Relaxed structures from a DFT study of these cases:
- bis(ethylcyclopentadienyl)ruthenium adsorbed on a full inhibitor layer of pyridine (bound by pyridine → pyridine*; 2.5 per nm²) on bare Ru(0001)
- the reaction Ru(EtCp)2 → C14H17Ru* + H* (by C-H scission; Ru(EtCp)2 = bis(ethylcyclopentadienyl)ruthenium) at a full inhibitor layer of pyridine (bound by pyridine → pyridine*; 2.5 per nm²) on bare Ru(0001)
- bis(ethylcyclopentadienyl)ruthenium adsorbed on a full inhibitor layer of pyridine (bound by pyridine → pyridine*; 2.5 per nm²), less one molecule per cell, on bare Ru(0001)
- the reaction Ru(EtCp)2 → C14H17Ru* + H* (by C-H scission; Ru(EtCp)2 = bis(ethylcyclopentadienyl)ruthenium) at a full inhibitor layer of pyridine (bound by pyridine → pyridine*; 2.5 per nm²), less one molecule per cell, on bare Ru(0001)

They can include metastable forms and reference structures, such as a clean host or a free molecule. Learned potentials proposed many of the starting structures, and made any amorphous part.

A slab (C34H38N4Ru101), relaxed in r2SCAN+rVV10 with the first 50 atoms held:
177
Lattice="13.485 0 0 -6.7425 11.6784 0 0 0 30" pbc="T T F"
Ru 0 1.557 6
Ru 2.697 1.557 6
Ru 5.394 1.557 6
Ru 8.091 1.557 6
Ru 10.788 1.557 6
Ru -1.349 3.893 6
Ru 1.348 3.893 6
Ru 4.045 3.893 6
Ru 6.742 3.893 6
Ru 9.439 3.893 6
Ru -2.697 6.229 6
Ru 0 6.229 6
Ru 2.697 6.229 6
Ru 5.394 6.229 6
Ru 8.091 6.229 6
Ru -4.046 8.564 6
Ru -1.349 8.564 6
Ru 1.348 8.564 6
Ru 4.045 8.564 6
Ru 6.742 8.564 6
Ru -5.394 10.9 6
Ru -2.697 10.9 6
Ru 0 10.9 6
Ru 2.697 10.9 6
Ru 5.394 10.9 6
Ru 1.348 0.779 8.126
Ru 4.045 0.779 8.126
Ru 6.742 0.779 8.126
Ru 9.439 0.779 8.126
Ru 12.136 0.779 8.126
Ru 0 3.114 8.126
Ru 2.697 3.114 8.126
Ru 5.394 3.114 8.126
Ru 8.091 3.114 8.126
Ru 10.788 3.114 8.126
Ru -1.349 5.45 8.126
Ru 1.348 5.45 8.126
Ru 4.045 5.45 8.126
Ru 6.742 5.45 8.126
Ru 9.439 5.45 8.126
Ru -2.697 7.786 8.126
Ru 0 7.786 8.126
Ru 2.697 7.786 8.126
Ru 5.394 7.786 8.126
Ru 8.091 7.786 8.126
Ru -4.046 10.121 8.126
Ru -1.349 10.121 8.126
Ru 1.348 10.121 8.126
Ru 4.045 10.121 8.126
Ru 6.742 10.121 8.126
Ru -0.003 1.545 10.239
Ru 2.706 1.55 10.231
Ru 5.388 1.554 10.242
Ru 8.098 1.568 10.239
Ru 10.797 1.563 10.243
Ru -1.359 3.884 10.239
Ru -2.716 6.231 10.241
Ru 0.008 6.221 10.225
Ru 2.692 6.211 10.238
Ru 5.392 6.232 10.237
Ru 1.347 8.573 10.244
Ru 4.056 8.56 10.235
Ru 6.735 8.56 10.248
Ru 2.687 10.89 10.239
Ru 1.344 3.893 10.25
Ru 4.038 3.89 10.257
Ru 6.755 3.881 10.251
Ru 9.445 3.883 10.253
Ru 8.078 6.228 10.264
Ru -4.047 8.569 10.257
Ru -1.362 8.561 10.255
Ru -5.384 10.886 10.26
Ru -2.696 10.906 10.267
Ru 0.002 10.882 10.251
Ru 5.403 10.888 10.263
Ru 6.787 0.716 12.332
Ru 1.368 0.775 12.266
Ru 9.462 0.802 12.268
Ru 12.178 0.764 12.276
Ru -0.001 3.046 12.33
Ru 2.701 3.125 12.273
Ru 5.38 3.167 12.33
Ru 4.014 5.44 12.273
Ru 9.391 5.436 12.276
Ru -1.393 5.462 12.312
Ru 6.715 5.461 12.28
Ru 2.645 7.723 12.305
Ru -2.708 7.759 12.335
Ru -0.005 7.789 12.263
Ru -1.301 10.079 12.287
Ru 4.069 10.163 12.346
Ru 6.759 10.172 12.29
Ru 4.066 0.811 12.386
Ru 8.068 3.109 12.376
Ru 10.802 3.085 12.384
Ru 1.324 5.399 12.36
Ru 5.366 7.774 12.368
Ru 8.08 7.76 12.392
Ru 1.393 10.07 12.363
Ru -4.051 10.167 12.414
C 6.009 0.542 14.415
N 4.751 1.158 14.407
C 4.802 2.547 14.425
C 7.302 2.692 14.442
C 0.576 3.638 14.408
N 0.602 5.031 14.355
C -0.659 5.634 14.397
C 3.546 7.416 14.381
C 9.091 7.393 14.428
N -3.047 7.781 14.424
C 2.269 8.047 14.447
N 4.766 8.084 14.402
C -2.798 9.125 14.439
C 2.15 9.507 14.426
C 4.653 9.476 14.433
C 7.252 1.235 14.469
C -0.603 2.849 14.488
C 5.988 3.324 14.482
C -1.926 3.463 14.452
C -1.885 4.918 14.459
C 8.01 8.308 14.527
C -5.16 9.722 14.484
C 3.433 10.197 14.499
H 3.605 6.358 14.643
C -3.799 10.135 14.573
H 3.872 3.028 14.707
H 1.524 3.184 14.684
H 8.924 6.362 14.738
H -0.669 6.679 14.702
H -1.761 9.382 14.658
H -0.747 11.185 14.744
H 8.115 0.696 14.847
H -2.739 5.464 14.834
H 1.444 7.451 14.821
H 5.555 9.986 14.754
H -5.915 10.438 14.795
H -0.504 1.833 14.86
H 5.904 4.338 14.865
H 7.053 7.983 14.92
H -3.515 11.116 14.936
H 3.466 11.21 14.889
H 8.093 3.167 15.023
H 1.332 9.93 15.013
H 10.782 2.989 15.051
H 2.54 1.601 15.904
H 2.352 4.821 16.036
C 3.161 4.456 16.657
C 2.353 1.978 16.922
H 1.322 2.347 16.931
H 4.492 6.254 16.852
C 4.291 5.22 17.091
H 1.387 6.866 17.09
H -0.308 7.385 17.061
C 3.28 3.125 17.189
H 1.763 0.043 17.695
C 0.527 7.117 17.713
H 3.491 0.362 17.814
C 2.503 0.82 17.898
C 4.498 3.084 17.943
C 5.114 4.37 17.89
H -0.187 5.104 17.99
H 0.783 8.001 18.301
H 6.044 4.647 18.361
H 4.885 2.223 18.466
C 0.155 5.941 18.607
Ru 3.135 4.559 18.816
H 2.373 1.158 18.928
H -0.696 6.222 19.24
C 1.27 5.464 19.486
H 2.574 7.267 19.759
H 0.705 3.332 19.863
C 1.39 4.148 20.04
C 2.372 6.232 19.986
C 3.161 5.397 20.834
C 2.554 4.105 20.868
H 2.903 3.253 21.43
H 4.052 5.694 21.365

A slab (C34H38N4Ru101), relaxed in r2SCAN+rVV10 with the first 50 atoms held:
177
Lattice="13.485 0 0 -6.7425 11.6784 0 0 0 30" pbc="T T F"
Ru 0 1.557 6
Ru 2.697 1.557 6
Ru 5.394 1.557 6
Ru 8.091 1.557 6
Ru 10.788 1.557 6
Ru -1.349 3.893 6
Ru 1.348 3.893 6
Ru 4.045 3.893 6
Ru 6.742 3.893 6
Ru 9.439 3.893 6
Ru -2.697 6.229 6
Ru 0 6.229 6
Ru 2.697 6.229 6
Ru 5.394 6.229 6
Ru 8.091 6.229 6
Ru -4.046 8.564 6
Ru -1.349 8.564 6
Ru 1.348 8.564 6
Ru 4.045 8.564 6
Ru 6.742 8.564 6
Ru -5.394 10.9 6
Ru -2.697 10.9 6
Ru 0 10.9 6
Ru 2.697 10.9 6
Ru 5.394 10.9 6
Ru 1.348 0.779 8.126
Ru 4.045 0.779 8.126
Ru 6.742 0.779 8.126
Ru 9.439 0.779 8.126
Ru 12.136 0.779 8.126
Ru 0 3.114 8.126
Ru 2.697 3.114 8.126
Ru 5.394 3.114 8.126
Ru 8.091 3.114 8.126
Ru 10.788 3.114 8.126
Ru -1.349 5.45 8.126
Ru 1.348 5.45 8.126
Ru 4.045 5.45 8.126
Ru 6.742 5.45 8.126
Ru 9.439 5.45 8.126
Ru -2.697 7.786 8.126
Ru 0 7.786 8.126
Ru 2.697 7.786 8.126
Ru 5.394 7.786 8.126
Ru 8.091 7.786 8.126
Ru -4.046 10.121 8.126
Ru -1.349 10.121 8.126
Ru 1.348 10.121 8.126
Ru 4.045 10.121 8.126
Ru 6.742 10.121 8.126
Ru -0.002 1.546 10.24
Ru 2.706 1.551 10.231
Ru 5.387 1.556 10.243
Ru 8.097 1.569 10.239
Ru 10.797 1.563 10.244
Ru -1.358 3.883 10.239
Ru -2.717 6.231 10.238
Ru 0.009 6.221 10.224
Ru 2.693 6.213 10.237
Ru 5.392 6.233 10.237
Ru 1.347 8.572 10.243
Ru 4.056 8.561 10.235
Ru 6.735 8.56 10.248
Ru 0.001 10.882 10.25
Ru 2.687 10.89 10.237
Ru 1.345 3.893 10.251
Ru 4.038 3.889 10.259
Ru 6.752 3.88 10.254
Ru 9.445 3.883 10.252
Ru 8.078 6.227 10.264
Ru -4.048 8.569 10.255
Ru -1.362 8.56 10.255
Ru -5.384 10.885 10.26
Ru -2.696 10.906 10.268
Ru 5.404 10.889 10.262
Ru 6.79 0.713 12.328
Ru 1.37 0.776 12.267
Ru 9.461 0.803 12.267
Ru 12.181 0.765 12.275
Ru 0.003 3.045 12.334
Ru 2.702 3.125 12.275
Ru 5.38 3.165 12.341
Ru 4.017 5.44 12.274
Ru 9.391 5.434 12.276
Ru -1.392 5.46 12.307
Ru 6.713 5.462 12.281
Ru 2.646 7.724 12.303
Ru -2.71 7.759 12.332
Ru -0.004 7.788 12.264
Ru -1.3 10.079 12.287
Ru 4.072 10.167 12.344
Ru 6.759 10.172 12.291
Ru 4.065 0.81 12.388
Ru 8.069 3.11 12.374
Ru 10.805 3.084 12.384
Ru 1.327 5.4 12.359
Ru 5.365 7.777 12.37
Ru 8.078 7.757 12.389
Ru 1.393 10.072 12.358
Ru -4.05 10.166 12.408
N 0.604 5.032 14.348
C 6.007 0.512 14.409
N 4.754 1.135 14.407
C 7.314 2.65 14.436
C 0.581 3.64 14.417
C -0.661 5.634 14.381
C 9.088 7.387 14.426
C 3.533 7.45 14.381
N -3.053 7.784 14.418
C 2.256 8.077 14.445
N 4.753 8.114 14.398
C -2.814 9.131 14.435
C 2.134 9.537 14.424
C 4.64 9.508 14.434
C 7.255 1.195 14.465
C 4.813 2.523 14.45
C -0.596 2.851 14.496
C 6.005 3.288 14.493
C -1.92 3.461 14.453
C -1.884 4.916 14.455
C 8.002 8.295 14.527
C -5.178 9.71 14.48
C 3.418 10.226 14.497
H 3.593 6.395 14.634
C -3.821 10.133 14.57
H 1.529 3.189 14.703
H 8.928 6.355 14.735
H -0.674 6.68 14.681
H -1.78 9.392 14.66
H -0.753 11.152 14.728
H 8.115 0.65 14.843
H 3.889 3.004 14.757
H -2.739 5.461 14.83
H 1.435 7.479 14.828
H 5.54 10.018 14.759
H -5.938 10.421 14.792
H -0.496 1.836 14.871
H 5.937 4.301 14.874
H 7.046 7.966 14.919
H -3.544 11.116 14.935
H 3.452 11.24 14.883
H 10.786 2.986 15.048
H 8.116 3.123 15.003
H 1.317 9.961 15.011
H 2.715 4.929 15.727
H 2.397 1.672 16.081
H 5.137 6.083 16.23
C 3.361 4.742 16.576
H 0.522 6.427 16.605
H -1.537 7.843 16.72
C 4.631 5.35 16.845
H -0.082 8.85 16.812
C 2.094 1.598 17.13
H 1.199 0.972 17.182
H 0.997 3.462 17.225
H 2.622 8.497 17.179
C -0.661 8.079 17.33
C 0.191 6.832 17.565
H 2.9 1.084 17.657
C 1.833 2.979 17.742
C 3.034 3.869 17.665
H -0.414 6.048 18.031
C 5.097 4.846 18.1
C 2.497 7.947 18.102
H -1.004 8.508 18.274
Ru 3.222 5.925 18.374
C 1.389 7.093 18.424
C 4.114 3.94 18.604
H 6.02 5.12 18.589
H 1.532 2.865 18.787
C 3.416 7.929 19.197
H 4.352 8.465 19.248
H 4.166 3.403 19.54
C 1.635 6.559 19.73
C 2.885 7.065 20.204
H 0.984 5.875 20.255
H 3.345 6.837 21.153

A slab (C34H38N4Ru101), relaxed in r2SCAN+rVV10 with the first 50 atoms held:
177
Lattice="13.485 0 0 -6.7425 11.6784 0 0 0 30" pbc="T T F"
Ru 0 1.557 6
Ru 2.697 1.557 6
Ru 5.394 1.557 6
Ru 8.091 1.557 6
Ru 10.788 1.557 6
Ru -1.349 3.893 6
Ru 1.348 3.893 6
Ru 4.045 3.893 6
Ru 6.742 3.893 6
Ru 9.439 3.893 6
Ru -2.697 6.229 6
Ru 0 6.229 6
Ru 2.697 6.229 6
Ru 5.394 6.229 6
Ru 8.091 6.229 6
Ru -4.046 8.564 6
Ru -1.349 8.564 6
Ru 1.348 8.564 6
Ru 4.045 8.564 6
Ru 6.742 8.564 6
Ru -5.394 10.9 6
Ru -2.697 10.9 6
Ru 0 10.9 6
Ru 2.697 10.9 6
Ru 5.394 10.9 6
Ru 1.348 0.779 8.126
Ru 4.045 0.779 8.126
Ru 6.742 0.779 8.126
Ru 9.439 0.779 8.126
Ru 12.136 0.779 8.126
Ru 0 3.114 8.126
Ru 2.697 3.114 8.126
Ru 5.394 3.114 8.126
Ru 8.091 3.114 8.126
Ru 10.788 3.114 8.126
Ru -1.349 5.45 8.126
Ru 1.348 5.45 8.126
Ru 4.045 5.45 8.126
Ru 6.742 5.45 8.126
Ru 9.439 5.45 8.126
Ru -2.697 7.786 8.126
Ru 0 7.786 8.126
Ru 2.697 7.786 8.126
Ru 5.394 7.786 8.126
Ru 8.091 7.786 8.126
Ru -4.046 10.121 8.126
Ru -1.349 10.121 8.126
Ru 1.348 10.121 8.126
Ru 4.045 10.121 8.126
Ru 6.742 10.121 8.126
Ru 0.002 1.55 10.241
Ru 10.784 1.55 10.234
Ru 2.695 1.553 10.248
Ru 5.393 1.558 10.234
Ru -1.352 3.89 10.225
Ru 1.354 3.895 10.25
Ru -2.705 6.231 10.236
Ru 0.012 6.244 10.23
Ru 5.395 6.218 10.223
Ru 8.083 6.223 10.236
Ru 1.345 8.563 10.24
Ru 4.049 8.561 10.232
Ru -5.387 10.898 10.248
Ru -2.688 10.9 10.224
Ru 2.707 10.9 10.233
Ru 8.091 1.557 10.252
Ru 4.051 3.89 10.261
Ru 6.746 3.881 10.257
Ru 9.439 3.885 10.254
Ru 2.696 6.232 10.25
Ru -4.035 8.56 10.275
Ru -1.338 8.563 10.295
Ru 6.755 8.559 10.252
Ru 0.004 10.896 10.252
Ru 5.396 10.907 10.281
Ru -1.353 5.437 12.244
Ru 9.431 0.747 12.288
Ru 1.351 0.764 12.305
Ru 4.005 0.771 12.325
Ru 6.77 0.771 12.349
Ru 0.05 3.139 12.308
Ru 8.106 3.136 12.308
Ru 10.773 3.128 12.326
Ru 2.7 3.166 12.292
Ru 1.348 5.441 12.272
Ru 6.778 5.447 12.275
Ru 9.395 5.436 12.27
Ru 4.026 5.452 12.296
Ru -2.692 7.726 12.335
Ru 5.409 7.74 12.313
Ru 8.102 7.746 12.342
Ru -1.354 10.149 12.312
Ru 1.365 10.149 12.301
Ru 4.037 10.104 12.345
Ru 6.759 10.111 12.285
Ru 12.122 0.745 12.445
Ru 5.398 3.169 12.38
Ru 2.639 7.754 12.357
Ru -4.11 10.115 12.409
Ru -0.071 7.694 12.464
H 0.031 9.36 13.225
H -2.724 9.409 13.296
C 0.025 1.487 14.271
C 4.207 2.415 14.345
C 3.929 6.987 14.288
N 8.172 8.356 14.33
C -4.869 9.646 14.268
C 5.325 0.34 14.436
N 4.133 1.028 14.414
C 11.088 1.43 14.447
C 6.654 2.403 14.419
N 0.07 2.872 14.367
C -1.134 3.535 14.363
C -0.992 7.562 14.396
N 5.137 7.665 14.386
C 2.628 9.044 14.424
C 5.075 9.041 14.396
H 1.001 1.005 14.465
C 6.612 0.964 14.499
C 11.072 2.882 14.455
C 5.429 3.146 14.519
H -2.569 5.909 14.503
H 4.001 5.91 14.51
C 2.656 7.619 14.479
C 3.859 9.786 14.48
C 12.33 0.734 14.571
H 3.26 2.918 14.584
H 10.168 0.927 14.749
H 7.581 2.91 14.697
H -1.049 4.577 14.663
H 6.003 9.522 14.694
H 1.726 9.557 14.737
H -1.514 10.971 14.716
H 1.797 7.069 14.843
H 7.438 0.425 14.949
C -2.116 6.795 14.938
H 10.271 3.398 14.975
H 5.425 4.14 14.952
H 3.85 10.726 15.011
H 5.681 11.446 15.043
H 7.443 6.763 15.408
C -0.779 8.571 15.418
H -0.031 9.348 15.375
H -4.423 11.396 15.431
C 7.762 7.796 15.472
C -4.844 10.397 15.455
H 1.349 4.521 15.707
C -2.56 7.358 16.176
Ru -0.524 6.675 16.446
C -1.742 8.486 16.471
C 0.962 5.048 16.57
C -5.31 9.84 16.637
C 7.726 8.521 16.652
H -3.381 6.991 16.771
H 2.406 6.726 16.874
H -0.845 3.834 17.1
C 1.508 6.214 17.179
H -2.432 10.334 17.231
C -0.211 4.684 17.301
H 7.366 8.052 17.559
C -1.894 9.452 17.603
H -5.308 10.426 17.551
H 1.367 9.19 17.678
H -0.903 9.809 17.902
C -0.385 5.638 18.349
C 0.681 6.595 18.279
H 2.813 8.483 18.393
H -3.664 8.631 18.547
C 1.804 8.835 18.615
C -2.635 8.883 18.806
H -1.182 5.636 19.08
C 0.947 7.728 19.22
H -2.154 7.971 19.164
H 1.892 9.68 19.3
H -0.004 8.14 19.567
H -2.663 9.603 19.626
H 1.446 7.332 20.113

A slab (C34H38N4Ru101), relaxed in r2SCAN+rVV10 with the first 50 atoms held:
177
Lattice="13.485 0 0 -6.7425 11.6784 0 0 0 30" pbc="T T F"
Ru 0 1.557 6
Ru 2.697 1.557 6
Ru 5.394 1.557 6
Ru 8.091 1.557 6
Ru 10.788 1.557 6
Ru -1.349 3.893 6
Ru 1.348 3.893 6
Ru 4.045 3.893 6
Ru 6.742 3.893 6
Ru 9.439 3.893 6
Ru -2.697 6.229 6
Ru 0 6.229 6
Ru 2.697 6.229 6
Ru 5.394 6.229 6
Ru 8.091 6.229 6
Ru -4.046 8.564 6
Ru -1.349 8.564 6
Ru 1.348 8.564 6
Ru 4.045 8.564 6
Ru 6.742 8.564 6
Ru -5.394 10.9 6
Ru -2.697 10.9 6
Ru 0 10.9 6
Ru 2.697 10.9 6
Ru 5.394 10.9 6
Ru 1.348 0.779 8.126
Ru 4.045 0.779 8.126
Ru 6.742 0.779 8.126
Ru 9.439 0.779 8.126
Ru 12.136 0.779 8.126
Ru 0 3.114 8.126
Ru 2.697 3.114 8.126
Ru 5.394 3.114 8.126
Ru 8.091 3.114 8.126
Ru 10.788 3.114 8.126
Ru -1.349 5.45 8.126
Ru 1.348 5.45 8.126
Ru 4.045 5.45 8.126
Ru 6.742 5.45 8.126
Ru 9.439 5.45 8.126
Ru -2.697 7.786 8.126
Ru 0 7.786 8.126
Ru 2.697 7.786 8.126
Ru 5.394 7.786 8.126
Ru 8.091 7.786 8.126
Ru -4.046 10.121 8.126
Ru -1.349 10.121 8.126
Ru 1.348 10.121 8.126
Ru 4.045 10.121 8.126
Ru 6.742 10.121 8.126
Ru 10.785 1.546 10.229
Ru 0.009 1.566 10.234
Ru 2.702 1.562 10.247
Ru 5.393 1.559 10.235
Ru -1.359 3.89 10.245
Ru -2.699 6.228 10.237
Ru 0.007 6.237 10.234
Ru 2.702 6.236 10.249
Ru 5.398 6.226 10.223
Ru 8.094 6.239 10.245
Ru 1.343 8.569 10.241
Ru 4.054 8.558 10.229
Ru -5.398 10.899 10.234
Ru 2.689 10.9 10.243
Ru 5.401 10.901 10.245
Ru 8.091 1.559 10.252
Ru 1.349 3.894 10.266
Ru 4.053 3.892 10.271
Ru 6.751 3.881 10.255
Ru 9.444 3.886 10.262
Ru -4.042 8.559 10.28
Ru -1.335 8.557 10.284
Ru 6.755 8.562 10.258
Ru -2.692 10.895 10.256
Ru -0.001 10.896 10.257
Ru 1.356 0.73 12.295
Ru 4.011 0.781 12.334
Ru 6.77 0.763 12.347
Ru 9.43 0.769 12.283
Ru 12.156 0.761 12.33
Ru 8.103 3.138 12.31
Ru 2.711 3.175 12.303
Ru -1.342 5.443 12.265
Ru 9.409 5.433 12.267
Ru 1.376 5.457 12.273
Ru 4.04 5.462 12.291
Ru 6.773 5.454 12.267
Ru -2.69 7.767 12.338
Ru 2.643 7.786 12.347
Ru 5.421 7.765 12.319
Ru -4.073 10.147 12.295
Ru -1.354 10.115 12.312
Ru 1.348 10.126 12.297
Ru 4.054 10.139 12.327
Ru 6.773 10.133 12.278
Ru 0.075 3.143 12.351
Ru 10.739 3.112 12.417
Ru 5.409 3.181 12.401
Ru -0.047 7.748 12.396
Ru 8.112 7.766 12.397
H -2.812 9.408 13.353
C -0.082 1.657 14.322
C 4.029 7.144 14.343
C -0.88 7.815 14.346
C 5.34 0.386 14.428
N 4.144 1.064 14.413
C 4.21 2.453 14.353
C 6.657 2.455 14.426
N 0.178 3.011 14.43
C -0.912 3.856 14.35
N 5.174 7.91 14.394
C 2.569 9.097 14.354
C 5.012 9.289 14.366
C 3.742 9.934 14.45
C 6.625 1.012 14.495
C 12.091 1.086 14.452
C 10.959 2.002 14.477
C 5.428 3.187 14.541
C 11.201 3.407 14.512
H -2.401 6.124 14.504
C 2.707 7.677 14.463
H 0.786 1.024 14.555
H 3.259 2.949 14.592
H -0.676 4.883 14.639
H 7.767 5.645 14.581
H 4.181 6.084 14.584
N 8.064 7.689 14.557
H 5.909 9.841 14.647
H 7.584 2.961 14.71
H 1.622 9.533 14.653
H -1.498 11.018 14.694
H 1.886 7.078 14.834
H -5.069 9.71 14.768
H 10.014 1.628 14.866
C -1.995 7.047 14.902
H 3.636 10.899 14.928
H 12.019 0.148 14.987
H 7.449 0.479 14.961
H 10.495 4.074 14.994
H 5.413 4.182 14.973
C 7.762 6.545 15.2
C 8.116 8.809 15.299
C -0.718 8.876 15.319
H 0.002 9.677 15.259
H 1.432 4.822 15.885
C -2.491 7.658 16.096
C -1.708 8.82 16.352
C 7.447 6.488 16.546
Ru -0.453 7.032 16.457
C 7.779 8.841 16.642
C 1.02 5.404 16.699
H -3.317 7.296 16.69
H 2.47 7.087 16.943
H 7.207 5.531 16.993
H -2.518 10.67 16.979
H -0.811 4.235 17.248
H 7.806 9.789 17.166
C 1.562 6.597 17.258
C 7.424 7.663 17.285
C -0.174 5.09 17.419
C -1.929 9.85 17.414
H 1.342 9.621 17.589
H -0.966 10.291 17.69
C 0.714 7.042 18.318
H 7.153 7.659 18.334
H 2.81 8.968 18.31
C -0.362 6.099 18.414
H -3.647 8.979 18.412
C 1.8 9.315 18.533
C -2.641 9.323 18.654
H -1.174 6.141 19.125
H -2.102 8.475 19.08
C 0.969 8.223 19.201
H 1.886 10.19 19.179
H -2.726 10.099 19.416
H 0.014 8.636 19.535
H 1.483 7.881 20.108

A slab (C29H33N3Ru101), relaxed in r2SCAN+rVV10 with the first 50 atoms held:
166
Lattice="13.485 0 0 -6.7425 11.6784 0 0 0 27.5" pbc="T T F"
Ru 0 1.557 6
Ru 2.697 1.557 6
Ru 5.394 1.557 6
Ru 8.091 1.557 6
Ru 10.788 1.557 6
Ru -1.349 3.893 6
Ru 1.348 3.893 6
Ru 4.045 3.893 6
Ru 6.742 3.893 6
Ru 9.439 3.893 6
Ru -2.697 6.229 6
Ru 0 6.229 6
Ru 2.697 6.229 6
Ru 5.394 6.229 6
Ru 8.091 6.229 6
Ru -4.046 8.564 6
Ru -1.349 8.564 6
Ru 1.348 8.564 6
Ru 4.045 8.564 6
Ru 6.742 8.564 6
Ru -5.394 10.9 6
Ru -2.697 10.9 6
Ru 0 10.9 6
Ru 2.697 10.9 6
Ru 5.394 10.9 6
Ru 1.348 0.779 8.126
Ru 4.045 0.779 8.126
Ru 6.742 0.779 8.126
Ru 9.439 0.779 8.126
Ru 12.136 0.779 8.126
Ru 0 3.114 8.126
Ru 2.697 3.114 8.126
Ru 5.394 3.114 8.126
Ru 8.091 3.114 8.126
Ru 10.788 3.114 8.126
Ru -1.349 5.45 8.126
Ru 1.348 5.45 8.126
Ru 4.045 5.45 8.126
Ru 6.742 5.45 8.126
Ru 9.439 5.45 8.126
Ru -2.697 7.786 8.126
Ru 0 7.786 8.126
Ru 2.697 7.786 8.126
Ru 5.394 7.786 8.126
Ru 8.091 7.786 8.126
Ru -4.046 10.121 8.126
Ru -1.349 10.121 8.126
Ru 1.348 10.121 8.126
Ru 4.045 10.121 8.126
Ru 6.742 10.121 8.126
Ru -0.002 1.549 10.238
Ru 2.703 1.558 10.243
Ru -1.358 3.882 10.242
Ru 1.361 3.886 10.237
Ru -2.712 6.229 10.237
Ru 0.008 6.229 10.216
Ru 2.703 6.215 10.238
Ru -4.046 8.568 10.248
Ru 1.346 8.578 10.242
Ru 4.057 8.561 10.238
Ru 6.735 8.558 10.246
Ru 0.005 10.889 10.23
Ru 5.395 1.564 10.251
Ru 8.084 1.557 10.264
Ru 10.789 1.569 10.251
Ru 4.053 3.883 10.258
Ru 6.741 3.881 10.275
Ru 9.457 3.887 10.256
Ru 5.393 6.23 10.251
Ru 8.081 6.223 10.252
Ru -1.357 8.569 10.251
Ru -5.386 10.882 10.257
Ru -2.697 10.896 10.259
Ru 2.687 10.897 10.25
Ru 5.404 10.89 10.261
Ru 1.347 0.77 12.27
Ru 4.031 0.805 12.304
Ru 6.77 0.803 12.3
Ru 9.42 0.814 12.305
Ru 12.171 0.766 12.273
Ru 0.023 3.056 12.318
Ru 2.727 3.107 12.296
Ru 8.076 3.095 12.345
Ru 1.342 5.422 12.316
Ru 4.042 5.401 12.286
Ru 6.701 5.443 12.295
Ru 9.408 5.444 12.268
Ru -1.384 5.459 12.315
Ru 2.655 7.737 12.306
Ru -2.699 7.767 12.331
Ru -0.006 7.792 12.262
Ru -1.304 10.106 12.282
Ru 4.073 10.168 12.346
Ru 6.755 10.173 12.292
Ru 5.462 3.111 12.354
Ru 10.838 3.086 12.39
Ru 8.077 7.745 12.38
Ru 5.361 7.773 12.369
Ru 1.387 10.096 12.365
Ru -4.048 10.164 12.404
H 4.428 1.613 14.208
H -0.52 11.154 14.234
C -1.628 3.523 14.443
C 0.851 3.82 14.382
N 0.806 5.204 14.354
C -0.486 5.746 14.364
C 9.127 7.336 14.4
C 3.494 7.45 14.387
N -3.022 7.755 14.416
N 4.742 8.071 14.402
C -2.801 9.104 14.432
C 4.676 9.464 14.437
C 2.178 9.585 14.426
C -0.282 2.969 14.486
C -1.676 4.976 14.461
C 2.247 8.127 14.456
C 8.021 8.225 14.51
C -5.18 9.643 14.464
C 3.482 10.228 14.497
H 1.835 3.41 14.617
H 9.131 4.091 14.579
H 3.504 6.392 14.641
C -3.829 10.088 14.554
Ru 7.048 1.964 14.687
H 8.989 6.301 14.707
H -0.55 6.793 14.662
H -1.781 9.393 14.672
H 6.72 5.518 14.807
H 1.404 7.558 14.828
H 5.594 9.946 14.752
H -5.949 10.341 14.781
H -0.133 1.968 14.877
H -2.543 5.477 14.872
H 7.074 7.885 14.916
H 3.545 11.239 14.885
H 11.119 3.009 15.048
H 1.371 10.059 14.985
H -3.582 11.057 14.969
C 5.884 0.061 15.101
C 4.869 1.082 15.07
C 8.564 3.452 15.239
H 9.838 1.605 15.366
H 4.606 4.518 15.536
C 8.959 2.146 15.68
C 6.648 5.118 15.834
C 7.333 3.795 15.894
H 2.187 1.621 16.159
C 4.239 1.121 16.347
H 3.246 2.997 16.302
C 5.193 5.09 16.261
H 4.798 6.103 16.313
C -0.893 11.179 16.418
H 7.211 5.816 16.469
C 8.006 1.708 16.645
C 3.076 1.989 16.695
C 7.012 2.71 16.77
H -0.255 10.379 16.774
C 4.854 0.142 17.152
H 8.015 0.761 17.16
H 5.07 4.63 17.244
H 6.132 2.633 17.39
C 2.759 2.068 18.182
H -2.131 11.618 18.187
H 1.908 2.726 18.362
H 2.513 1.085 18.589
H 3.611 2.456 18.746
